Relaxed structures from a DFT study of a vacancy of Si next to interstitial O in Si (Fd-3m)

They can include metastable forms, forms that only their symmetry keeps from distorting, and reference structures, such as a clean host or a free molecule. Many lattices were held, and may come from another functional. Learned potentials proposed many of the starting structures, and made any amorphous part.

A supercell with the defect (1 O and 215 Si atoms, charge +1, net moment 1 μB), relaxed in HSE06:
216
Lattice="16.3327 0 0 0 0 16.3327 0 -16.3327 0" pbc="T T T"
Si 0.682 -15.65 0.686
Si 6.12 -15.654 0.67
Si 11.553 -15.646 0.694
Si 3.402 -12.931 0.676
Si 8.836 -12.927 0.673
Si 14.286 -12.915 0.693
Si 0.679 -10.213 0.67
Si 6.123 -10.21 0.68
Si 11.567 -10.198 0.673
Si 3.406 -7.497 0.673
Si 8.849 -7.484 0.68
Si 14.292 -7.482 0.67
Si 0.687 -4.78 0.694
Si 6.135 -4.766 0.673
Si 11.57 -4.762 0.676
Si 3.418 -2.047 0.693
Si 8.851 -2.041 0.67
Si 14.29 -2.043 0.687
Si 4.767 -14.291 2.035
Si 10.189 -14.285 2.045
Si 15.651 -14.286 2.039
Si 2.042 -11.566 2.035
Si 7.483 -11.57 2.043
Si 12.924 -11.552 2.045
Si 4.763 -8.85 2.043
Si 10.208 -8.846 2.042
Si 15.653 -8.847 2.03
Si 2.048 -6.144 2.045
Si 7.487 -6.125 2.042
Si 12.931 -6.126 2.036
Si 4.781 -3.409 2.045
Si 10.206 -3.402 2.036
Si 15.653 -3.41 2.04
Si 2.047 -0.682 2.039
Si 7.486 -0.68 2.03
Si 12.923 -0.68 2.04
Si 3.408 -15.652 3.395
Si 8.83 -15.647 3.402
Si 14.286 -15.648 3.39
Si 0.681 -12.925 3.395
Si 6.122 -12.931 3.403
Si 11.557 -12.918 3.394
Si 3.402 -10.211 3.403
Si 8.844 -10.207 3.402
Si 14.286 -10.191 3.401
Si 0.686 -7.503 3.402
Si 6.126 -7.488 3.402
Si 11.569 -7.482 3.402
Si 3.414 -4.776 3.394
Si 8.851 -4.764 3.402
Si 14.291 -4.769 3.397
Si 0.684 -2.047 3.39
Si 6.141 -2.047 3.402
Si 11.564 -2.041 3.397
Si 12.923 -14.286 4.745
Si 15.657 -11.556 4.75
Si 2.047 -3.409 4.745
Si 12.922 -3.411 4.75
Si 15.652 -0.68 4.737
Si 2.05 -14.283 4.751
Si 7.474 -14.291 4.772
Si 4.761 -11.571 4.765
Si 10.203 -11.565 4.768
Si 2.042 -8.859 4.772
Si 7.485 -8.848 4.766
Si 12.93 -8.834 4.772
Si 4.767 -6.13 4.769
Si 10.21 -6.123 4.767
Si 15.649 -6.137 4.751
Si 7.499 -3.403 4.772
Si 4.776 -0.676 4.75
Si 10.196 -0.684 4.751
Si 0.68 -15.653 6.087
Si 6.116 -15.654 6.136
Si 11.55 -15.632 6.096
Si 3.401 -12.932 6.129
Si 8.838 -12.926 6.126
Si 14.272 -12.912 6.094
Si 0.679 -10.217 6.136
Si 6.123 -10.21 6.124
Si 11.565 -10.2 6.126
Si 3.406 -7.495 6.126
Si 8.847 -7.486 6.125
Si 14.293 -7.476 6.137
Si 0.7 -4.782 6.096
Si 6.133 -4.768 6.126
Si 11.572 -4.761 6.129
Si 3.421 -2.061 6.094
Si 8.857 -2.04 6.137
Si 14.291 -2.041 6.087
Si 15.678 -14.265 7.44
Si 15.626 -3.43 7.441
Si 2.068 -0.655 7.44
Si 12.903 -0.706 7.441
Si 4.747 -14.296 7.499
Si 10.202 -14.292 7.484
Si 2.037 -11.586 7.499
Si 7.476 -11.57 7.493
Si 12.933 -11.562 7.484
Si 4.763 -8.857 7.493
Si 10.208 -8.838 7.493
Si 15.652 -8.847 7.49
Si 2.04 -6.131 7.484
Si 7.495 -6.125 7.493
Si 12.934 -6.108 7.5
Si 4.771 -3.4 7.484
Si 10.225 -3.398 7.5
Si 7.486 -0.68 7.49
Si 14.126 -15.488 8.648
Si 0.847 -2.208 8.647
Si 11.563 -12.923 8.83
Si 8.843 -10.205 8.844
Si 6.128 -7.49 8.844
Si 3.41 -4.77 8.83
Si 3.381 -15.662 8.865
Si 8.845 -15.651 8.851
Si 0.671 -12.952 8.864
Si 6.112 -12.935 8.852
Si 3.397 -10.221 8.852
Si 14.29 -10.206 8.852
Si 0.682 -7.488 8.852
Si 11.573 -7.473 8.853
Si 8.86 -4.759 8.853
Si 14.301 -4.743 8.864
Si 6.127 -2.042 8.852
Si 11.59 -2.032 8.864
Si 1.877 -14.456 10.227
Si 7.48 -14.291 10.21
Si 12.919 -14.282 10.238
Si 4.711 -11.622 10.217
Si 10.203 -11.564 10.212
Si 15.647 -11.574 10.21
Si 2.042 -8.853 10.21
Si 7.486 -8.847 10.215
Si 12.929 -8.842 10.21
Si 4.769 -6.129 10.212
Si 10.261 -6.072 10.218
Si 15.656 -6.123 10.21
Si 2.051 -3.413 10.238
Si 7.491 -3.404 10.21
Si 13.095 -3.238 10.226
Si 4.759 -0.686 10.21
Si 10.21 -0.677 10.21
O 15.653 -0.68 11.055
Si 0.454 -15.879 11.634
Si 6.119 -15.655 11.569
Si 11.563 -15.656 11.583
Si 3.306 -13.027 11.557
Si 8.841 -12.928 11.57
Si 14.293 -12.926 11.582
Si 0.678 -10.214 11.569
Si 6.101 -10.232 11.562
Si 11.567 -10.203 11.569
Si 3.405 -7.492 11.57
Si 8.871 -7.462 11.562
Si 14.292 -7.482 11.57
Si 0.676 -4.769 11.583
Si 6.13 -4.765 11.569
Si 11.665 -4.668 11.556
Si 3.407 -2.039 11.582
Si 8.851 -2.041 11.57
Si 14.519 -1.814 11.633
Si 4.742 -14.304 12.923
Si 10.204 -14.284 12.934
Si 2.029 -11.59 12.923
Si 7.477 -11.568 12.929
Si 12.921 -11.566 12.933
Si 4.764 -8.856 12.929
Si 10.208 -8.839 12.927
Si 15.652 -8.848 12.927
Si 2.049 -6.129 12.934
Si 7.494 -6.125 12.928
Si 12.941 -6.105 12.922
Si 4.767 -3.412 12.933
Si 10.228 -3.392 12.922
Si 7.485 -0.681 12.927
Si 15.618 -14.311 12.954
Si 15.685 -3.384 12.954
Si 2.022 -0.715 12.954
Si 12.949 -0.648 12.953
Si 3.388 -15.658 14.287
Si 8.844 -15.652 14.288
Si 14.266 -15.629 14.348
Si 0.675 -12.944 14.287
Si 6.11 -12.935 14.279
Si 11.563 -12.925 14.297
Si 3.398 -10.222 14.279
Si 8.843 -10.203 14.286
Si 14.289 -10.207 14.287
Si 0.681 -7.489 14.288
Si 6.13 -7.49 14.286
Si 11.572 -7.473 14.279
Si 3.408 -4.769 14.297
Si 8.86 -4.761 14.279
Si 14.295 -4.752 14.287
Si 0.704 -2.067 14.348
Si 6.126 -2.043 14.288
Si 11.581 -2.038 14.287
Si 7.477 -14.291 15.642
Si 4.762 -11.571 15.648
Si 15.645 -11.575 15.645
Si 2.041 -8.856 15.642
Si 12.93 -8.839 15.642
Si 10.21 -6.123 15.648
Si 15.659 -6.12 15.647
Si 7.494 -3.403 15.642
Si 4.758 -0.688 15.645
Si 10.213 -0.674 15.647
Si 2.039 -14.294 15.651
Si 12.909 -14.269 15.688
Si 10.201 -11.562 15.652
Si 7.486 -8.847 15.654
Si 4.771 -6.132 15.652
Si 2.064 -3.424 15.688
Si 12.934 -3.399 15.652
Si 15.652 -0.68 15.667
